Relaxed structures from a DFT study of GeCl4 adsorbed on bare NiSi(010), in the setting Pnma, whose b is the shortest axis

They can include metastable forms and reference structures, such as a clean host or a free molecule. Learned potentials proposed many of the starting structures, and made any amorphous part.

A slab (Cl4GeNi40Si40), relaxed in r2SCAN+rVV10 with the first 32 atoms held:
85
Lattice="10.1792 0 0 0 11.0949 0 0 0 28" pbc="T T F"
Si 4.181 0.468 5
Si 9.271 0.468 5
Si 1.636 2.305 5
Si 6.726 2.305 5
Ni 5.048 3.819 5
Ni 10.138 3.819 5
Ni 2.503 4.502 5
Ni 7.593 4.502 5
Si 4.181 6.016 5
Si 9.271 6.016 5
Si 1.636 7.853 5
Si 6.726 7.853 5
Ni 5.048 9.367 5
Ni 10.138 9.367 5
Ni 2.503 10.049 5
Ni 7.593 10.049 5
Ni 2.586 1.046 6.674
Ni 7.676 1.046 6.674
Ni 0.041 1.728 6.674
Ni 5.131 1.728 6.674
Si 3.453 3.242 6.674
Si 8.543 3.242 6.674
Si 0.908 5.079 6.674
Si 5.998 5.079 6.674
Ni 2.586 6.593 6.674
Ni 7.676 6.593 6.674
Ni 0.041 7.276 6.674
Ni 5.131 7.276 6.674
Si 3.453 8.79 6.674
Si 8.543 8.79 6.674
Si 0.908 10.627 6.674
Si 5.998 10.627 6.674
Si 4.181 5.823 8.172
Si 9.254 5.833 8.186
Si 1.617 8.039 8.179
Si 6.732 8.042 8.18
Si 4.182 0.57 8.409
Si 9.263 0.574 8.402
Si 1.646 2.205 8.417
Si 6.705 2.213 8.393
Ni 5.023 3.713 8.36
Ni 10.129 3.716 8.372
Ni 2.478 4.385 8.387
Ni 7.542 4.391 8.392
Ni 5.023 9.484 8.385
Ni 10.089 9.491 8.409
Ni 2.495 10.156 8.356
Ni 7.576 10.154 8.364
Ni 2.583 6.614 9.574
Ni 7.641 6.607 9.602
Ni 0.004 7.264 9.595
Ni 5.127 7.251 9.558
Si 0.873 5.184 9.893
Si 3.421 8.696 9.883
Si 5.908 5.144 9.97
Si 8.437 8.712 9.977
Ni 2.599 1.136 10.249
Ni 7.649 1.109 10.169
Ni 5.122 1.624 10.232
Ni 0.029 1.689 10.217
Si 8.588 3.309 10.182
Si 6.086 10.517 10.225
Si 1.064 10.56 10.18
Si 3.658 3.386 10.258
Ni 10.15 8.943 11.429
Si 9.223 11.05 11.418
Si 1.625 2.807 11.526
Ni 7.584 4.932 11.476
Ni 2.476 4.988 11.485
Si 4.233 6.529 11.545
Ni 4.997 8.891 11.48
Si 4.121 0.008 11.648
Si 6.658 2.754 11.596
Ni 10.085 4.2 11.597
Si 9.356 6.422 11.568
Si 1.69 7.385 11.568
Si 6.795 7.41 11.575
Ni 2.458 9.588 11.639
Ni 7.509 9.653 11.803
Ni 5.008 4.34 11.855
Cl 4.255 0.627 13.794
Ge 6.37 1.838 13.909
Cl 7.355 10.641 13.893
Cl 4.851 3.84 14.043
Cl 6.92 2.039 15.98

A slab (Cl4GeNi40Si40), relaxed in r2SCAN+rVV10 with the first 32 atoms held:
85
Lattice="10.1792 0 0 0 11.0949 0 0 0 28" pbc="T T F"
Si 4.181 0.468 5
Si 9.271 0.468 5
Si 1.636 2.305 5
Si 6.726 2.305 5
Ni 5.048 3.819 5
Ni 10.138 3.819 5
Ni 2.503 4.502 5
Ni 7.593 4.502 5
Si 4.181 6.016 5
Si 9.271 6.016 5
Si 1.636 7.853 5
Si 6.726 7.853 5
Ni 5.048 9.367 5
Ni 10.138 9.367 5
Ni 2.503 10.049 5
Ni 7.593 10.049 5
Ni 2.586 1.046 6.674
Ni 7.676 1.046 6.674
Ni 0.041 1.728 6.674
Ni 5.131 1.728 6.674
Si 3.453 3.242 6.674
Si 8.543 3.242 6.674
Si 0.908 5.079 6.674
Si 5.998 5.079 6.674
Ni 2.586 6.593 6.674
Ni 7.676 6.593 6.674
Ni 0.041 7.276 6.674
Ni 5.131 7.276 6.674
Si 3.453 8.79 6.674
Si 8.543 8.79 6.674
Si 0.908 10.627 6.674
Si 5.998 10.627 6.674
Si 4.176 5.825 8.171
Si 9.263 5.818 8.174
Si 1.626 8.042 8.179
Si 6.718 8.053 8.172
Si 4.17 0.593 8.437
Si 9.254 0.578 8.409
Si 1.633 2.195 8.426
Si 6.72 2.182 8.438
Ni 5.032 3.703 8.38
Ni 10.117 3.707 8.378
Ni 2.465 4.388 8.359
Ni 7.557 4.376 8.389
Ni 5.011 9.496 8.385
Ni 10.09 9.486 8.378
Ni 2.485 10.162 8.382
Ni 7.573 10.166 8.38
Ni 2.577 6.608 9.58
Ni 7.665 6.623 9.57
Ni 0.018 7.253 9.568
Ni 5.123 7.254 9.57
Si 0.869 5.17 9.898
Si 5.958 5.173 9.891
Si 3.417 8.692 9.894
Si 8.484 8.716 9.924
Ni 0.01 1.681 10.2
Si 3.522 3.32 10.179
Si 8.572 3.301 10.211
Si 0.933 10.563 10.175
Si 6.04 10.58 10.19
Ni 2.547 1.111 10.276
Ni 7.672 1.1 10.271
Ni 5.114 1.674 10.282
Ni 2.482 4.968 11.482
Ni 7.546 4.98 11.476
Si 6.812 7.446 11.535
Ni 5.022 8.917 11.457
Ni 10.089 8.887 11.468
Si 4.083 0.016 11.64
Si 1.586 2.795 11.587
Ni 4.984 4.236 11.61
Ni 10.066 4.223 11.609
Si 9.351 6.446 11.554
Si 4.276 6.462 11.571
Si 1.701 7.402 11.56
Ni 2.404 9.628 11.587
Si 9.317 0.029 11.734
Si 6.683 2.763 11.699
Ni 7.526 9.732 11.71
Cl 10.048 0.572 13.646
Cl 7.131 2.175 13.745
Ge 6.851 10.622 13.684
Cl 4.41 0.406 13.776
Cl 6.974 10.24 15.807

A slab (Cl4GeNi40Si40), relaxed in rev-vdW-DF2 with the first 32 atoms held:
85
Lattice="10.2708 0 0 0 11.1947 0 0 0 28.252" pbc="T T F"
Si 4.219 0.472 5.045
Si 9.354 0.472 5.045
Si 1.651 2.326 5.045
Si 6.787 2.326 5.045
Ni 5.093 3.853 5.045
Ni 10.229 3.853 5.045
Ni 2.526 4.543 5.045
Ni 7.661 4.543 5.045
Si 4.219 6.07 5.045
Si 9.354 6.07 5.045
Si 1.651 7.924 5.045
Si 6.787 7.924 5.045
Ni 5.093 9.451 5.045
Ni 10.229 9.451 5.045
Ni 2.526 10.139 5.045
Ni 7.661 10.139 5.045
Ni 2.609 1.055 6.734
Ni 7.745 1.055 6.734
Ni 0.041 1.744 6.734
Ni 5.177 1.744 6.734
Si 3.484 3.271 6.734
Si 8.62 3.271 6.734
Si 0.916 5.125 6.734
Si 6.052 5.125 6.734
Ni 2.609 6.652 6.734
Ni 7.745 6.652 6.734
Ni 0.041 7.341 6.734
Ni 5.177 7.341 6.734
Si 3.484 8.869 6.734
Si 8.62 8.869 6.734
Si 0.916 10.723 6.734
Si 6.052 10.723 6.734
Si 4.206 5.888 8.252
Si 9.326 5.903 8.271
Si 1.637 8.097 8.258
Si 6.772 8.099 8.263
Ni 5.072 3.759 8.437
Ni 10.21 3.754 8.441
Ni 2.494 4.433 8.441
Ni 10.197 9.56 8.434
Ni 2.502 10.236 8.432
Ni 7.647 10.243 8.446
Si 4.187 0.569 8.461
Si 9.345 0.581 8.502
Si 1.639 2.223 8.492
Si 6.763 2.224 8.477
Ni 7.611 4.425 8.47
Ni 5.045 9.57 8.455
Ni 2.602 6.687 9.686
Ni 7.707 6.671 9.714
Ni 0.036 7.315 9.705
Ni 5.142 7.323 9.656
Si 0.897 5.209 9.974
Si 3.416 8.824 10.049
Si 8.597 8.778 9.979
Si 5.961 5.195 10.067
Ni 5.153 1.683 10.242
Ni 2.627 1.127 10.302
Ni 7.711 1.115 10.313
Si 8.716 3.343 10.267
Si 3.585 3.389 10.3
Si 1.032 10.625 10.273
Si 6.11 10.636 10.263
Ni 0.037 1.669 10.353
Si 6.7 2.837 11.614
Ni 2.472 5.025 11.608
Ni 7.661 4.97 11.58
Si 4.289 6.555 11.645
Ni 5.088 8.963 11.586
Ni 10.193 9.007 11.596
Si 9.319 0.024 11.696
Si 1.622 2.768 11.702
Ni 10.193 4.243 11.719
Si 9.468 6.466 11.711
Si 1.734 7.515 11.674
Si 6.927 7.533 11.722
Ni 7.617 9.771 11.7
Si 4.234 11.191 11.738
Ni 4.99 4.309 11.93
Ni 2.453 9.771 11.881
Cl 4.926 0.619 13.721
Cl 1.733 10.726 13.849
Ge 2.588 1.987 13.926
Cl 4.257 3.871 14.07
Cl 1.784 2.331 15.93

A slab (Cl4GeNi40Si40), relaxed in vdW-DF2 with the first 32 atoms held:
85
Lattice="10.5823 0 0 0 11.5342 0 0 0 29.1088" pbc="T T F"
Si 4.347 0.486 5.198
Si 9.638 0.486 5.198
Si 1.701 2.396 5.198
Si 6.992 2.396 5.198
Ni 5.248 3.97 5.198
Ni 10.54 3.97 5.198
Ni 2.602 4.68 5.198
Ni 7.894 4.68 5.198
Si 4.347 6.254 5.198
Si 9.638 6.254 5.198
Si 1.701 8.164 5.198
Si 6.992 8.164 5.198
Ni 5.248 9.738 5.198
Ni 10.54 9.738 5.198
Ni 2.602 10.447 5.198
Ni 7.894 10.447 5.198
Ni 2.688 1.087 6.938
Ni 7.98 1.087 6.938
Ni 0.043 1.796 6.938
Ni 5.334 1.796 6.938
Si 3.59 3.37 6.938
Si 8.881 3.37 6.938
Si 0.944 5.28 6.938
Si 6.236 5.28 6.938
Ni 2.688 6.854 6.938
Ni 7.98 6.854 6.938
Ni 0.043 7.564 6.938
Ni 5.334 7.564 6.938
Si 3.59 9.138 6.938
Si 8.881 9.138 6.938
Si 0.944 11.048 6.938
Si 6.236 11.048 6.938
Si 4.292 6.153 8.56
Si 9.606 6.166 8.591
Si 1.669 8.222 8.597
Si 6.99 8.262 8.576
Ni 2.602 10.449 8.644
Si 4.302 0.505 8.652
Si 9.621 0.507 8.68
Si 1.682 2.378 8.684
Si 6.957 2.389 8.663
Ni 5.244 3.966 8.658
Ni 10.55 3.961 8.665
Ni 2.584 4.603 8.678
Ni 7.892 4.608 8.709
Ni 5.242 9.836 8.697
Ni 10.545 9.796 8.664
Ni 7.907 10.47 8.666
Ni 5.292 7.56 10.062
Ni 2.634 6.867 10.247
Ni 0.018 7.486 10.229
Ni 7.952 6.907 10.253
Si 8.902 9.058 10.313
Ni 5.298 1.751 10.425
Si 0.962 5.256 10.447
Si 6.198 5.371 10.358
Si 3.52 9.093 10.367
Ni 2.725 1.158 10.474
Ni 7.938 1.179 10.473
Ni 0.068 1.721 10.481
Si 3.64 3.394 10.504
Si 9.023 3.376 10.5
Si 1.066 11.046 10.459
Si 6.263 11.088 10.478
Ni 5.239 9.532 11.825
Si 6.92 2.737 11.948
Ni 7.889 4.83 11.859
Si 4.396 6.525 11.938
Ni 10.51 9.636 11.863
Ni 7.881 10.308 11.897
Si 9.587 0.261 11.99
Ni 2.637 4.834 12.034
Si 9.671 6.308 12.047
Si 1.663 8.062 12.037
Si 4.355 0.168 12.091
Si 1.715 2.562 12.105
Ni 5.215 4.273 12.114
Si 7.056 8.13 12.085
Ni 2.537 10.244 12.129
Ni 10.522 4.117 12.166
Cl 4.934 0.873 14.051
Cl 3.853 4.279 14.149
Cl 10.061 3.062 14.348
Cl 1.611 11.027 14.281
Ge 1.861 2.03 14.634

A slab (Cl4GeNi40Si40), relaxed in rev-vdW-DF2 with the first 32 atoms held:
85
Lattice="10.2708 0 0 0 11.1947 0 0 0 28.252" pbc="T T F"
Si 4.219 0.472 5.045
Si 9.354 0.472 5.045
Si 1.651 2.326 5.045
Si 6.787 2.326 5.045
Ni 5.093 3.853 5.045
Ni 10.229 3.853 5.045
Ni 2.526 4.543 5.045
Ni 7.661 4.543 5.045
Si 4.219 6.07 5.045
Si 9.354 6.07 5.045
Si 1.651 7.924 5.045
Si 6.787 7.924 5.045
Ni 5.093 9.451 5.045
Ni 10.229 9.451 5.045
Ni 2.526 10.139 5.045
Ni 7.661 10.139 5.045
Ni 2.609 1.055 6.734
Ni 7.745 1.055 6.734
Ni 0.041 1.744 6.734
Ni 5.177 1.744 6.734
Si 3.484 3.271 6.734
Si 8.62 3.271 6.734
Si 0.916 5.125 6.734
Si 6.052 5.125 6.734
Ni 2.609 6.652 6.734
Ni 7.745 6.652 6.734
Ni 0.041 7.341 6.734
Ni 5.177 7.341 6.734
Si 3.484 8.869 6.734
Si 8.62 8.869 6.734
Si 0.916 10.723 6.734
Si 6.052 10.723 6.734
Si 9.344 5.872 8.243
Si 6.754 8.118 8.243
Si 4.206 5.9 8.261
Si 1.636 8.104 8.258
Ni 5.073 3.744 8.446
Ni 10.204 3.742 8.45
Ni 2.489 4.431 8.425
Ni 7.623 4.408 8.448
Ni 10.186 9.573 8.447
Si 4.186 0.607 8.515
Si 9.32 0.584 8.483
Si 1.63 2.215 8.498
Si 6.765 2.2 8.515
Ni 5.054 9.59 8.477
Ni 2.5 10.249 8.452
Ni 7.638 10.25 8.451
Ni 7.731 6.677 9.622
Ni 2.599 6.675 9.692
Ni 0.025 7.305 9.662
Ni 5.163 7.326 9.71
Si 0.893 5.204 9.975
Si 6.027 5.204 9.963
Si 3.444 8.787 9.982
Si 8.583 8.776 9.973
Ni 2.557 1.113 10.348
Ni 10.264 1.701 10.28
Si 3.536 3.343 10.255
Si 8.632 3.338 10.299
Si 0.922 10.665 10.278
Si 6.098 10.71 10.263
Ni 7.736 1.112 10.378
Ni 5.159 1.703 10.37
Ni 2.498 4.984 11.593
Ni 7.617 5.049 11.578
Si 6.867 7.47 11.606
Ni 10.173 8.966 11.575
Ni 5.099 9.072 11.582
Si 1.585 2.783 11.703
Ni 5.029 4.241 11.678
Ni 10.16 4.244 11.69
Si 4.323 6.457 11.709
Si 9.467 6.482 11.68
Si 1.742 7.507 11.692
Ni 2.437 9.747 11.681
Ni 7.606 9.766 11.746
Si 4.099 0.09 11.787
Si 6.743 2.771 11.841
Si 9.346 0.043 11.852
Cl 10.073 0.602 13.749
Ge 6.271 9.791 13.672
Cl 4.245 0.625 13.87
Cl 7.152 2.372 13.857
Cl 5.425 8.318 15.095

A slab (Cl4GeNi40Si40), relaxed in vdW-DF2 with the first 32 atoms held:
85
Lattice="10.5823 0 0 0 11.5342 0 0 0 29.1088" pbc="T T F"
Si 4.347 0.486 5.198
Si 9.638 0.486 5.198
Si 1.701 2.396 5.198
Si 6.992 2.396 5.198
Ni 5.248 3.97 5.198
Ni 10.54 3.97 5.198
Ni 2.602 4.68 5.198
Ni 7.894 4.68 5.198
Si 4.347 6.254 5.198
Si 9.638 6.254 5.198
Si 1.701 8.164 5.198
Si 6.992 8.164 5.198
Ni 5.248 9.738 5.198
Ni 10.54 9.738 5.198
Ni 2.602 10.447 5.198
Ni 7.894 10.447 5.198
Ni 2.688 1.087 6.938
Ni 7.98 1.087 6.938
Ni 0.043 1.796 6.938
Ni 5.334 1.796 6.938
Si 3.59 3.37 6.938
Si 8.881 3.37 6.938
Si 0.944 5.28 6.938
Si 6.236 5.28 6.938
Ni 2.688 6.854 6.938
Ni 7.98 6.854 6.938
Ni 0.043 7.564 6.938
Ni 5.334 7.564 6.938
Si 3.59 9.138 6.938
Si 8.881 9.138 6.938
Si 0.944 11.048 6.938
Si 6.236 11.048 6.938
Si 9.6 0.483 8.648
Ni 10.544 3.965 8.646
Ni 2.613 4.644 8.646
Si 4.341 6.237 8.647
Si 9.595 6.19 8.601
Si 1.684 8.228 8.593
Si 6.937 8.192 8.617
Si 4.312 0.527 8.695
Si 1.678 2.397 8.654
Si 6.954 2.384 8.685
Ni 5.255 3.984 8.669
Ni 7.888 4.623 8.7
Ni 5.25 9.794 8.712
Ni 10.544 9.786 8.668
Ni 2.616 10.45 8.66
Ni 7.899 10.431 8.728
Ni 0.04 7.504 10.234
Si 0.958 5.347 10.305
Si 6.206 5.368 10.349
Ni 2.666 6.897 10.255
Ni 7.941 6.89 10.326
Si 8.897 9.015 10.329
Ni 0.003 1.726 10.409
Si 3.625 3.343 10.385
Si 8.907 3.296 10.414
Ni 5.295 7.55 10.449
Si 3.589 9.075 10.358
Si 0.969 11.104 10.407
Si 6.256 11.162 10.351
Ni 2.653 1.151 10.451
Ni 7.969 1.162 10.506
Ni 5.3 1.748 10.571
Ni 7.867 4.722 11.789
Ni 10.538 9.633 11.778
Ni 5.155 4.131 11.899
Ni 10.517 4.06 11.856
Ni 2.562 4.722 11.851
Ni 5.238 9.864 11.935
Ni 2.539 10.304 11.886
Ni 7.858 10.402 11.855
Si 1.65 2.612 11.968
Si 9.656 6.178 11.961
Si 6.952 8.236 11.992
Si 9.663 0.236 12.128
Si 6.906 2.651 12.115
Si 4.232 6.254 12.132
Si 1.689 8.131 12.086
Si 4.129 0.397 12.18
Ge 6.687 10.53 13.92
Cl 10.313 0.865 14.08
Cl 7.161 7.533 14.071
Cl 3.8 1.104 14.199
Cl 7.079 2.058 14.19
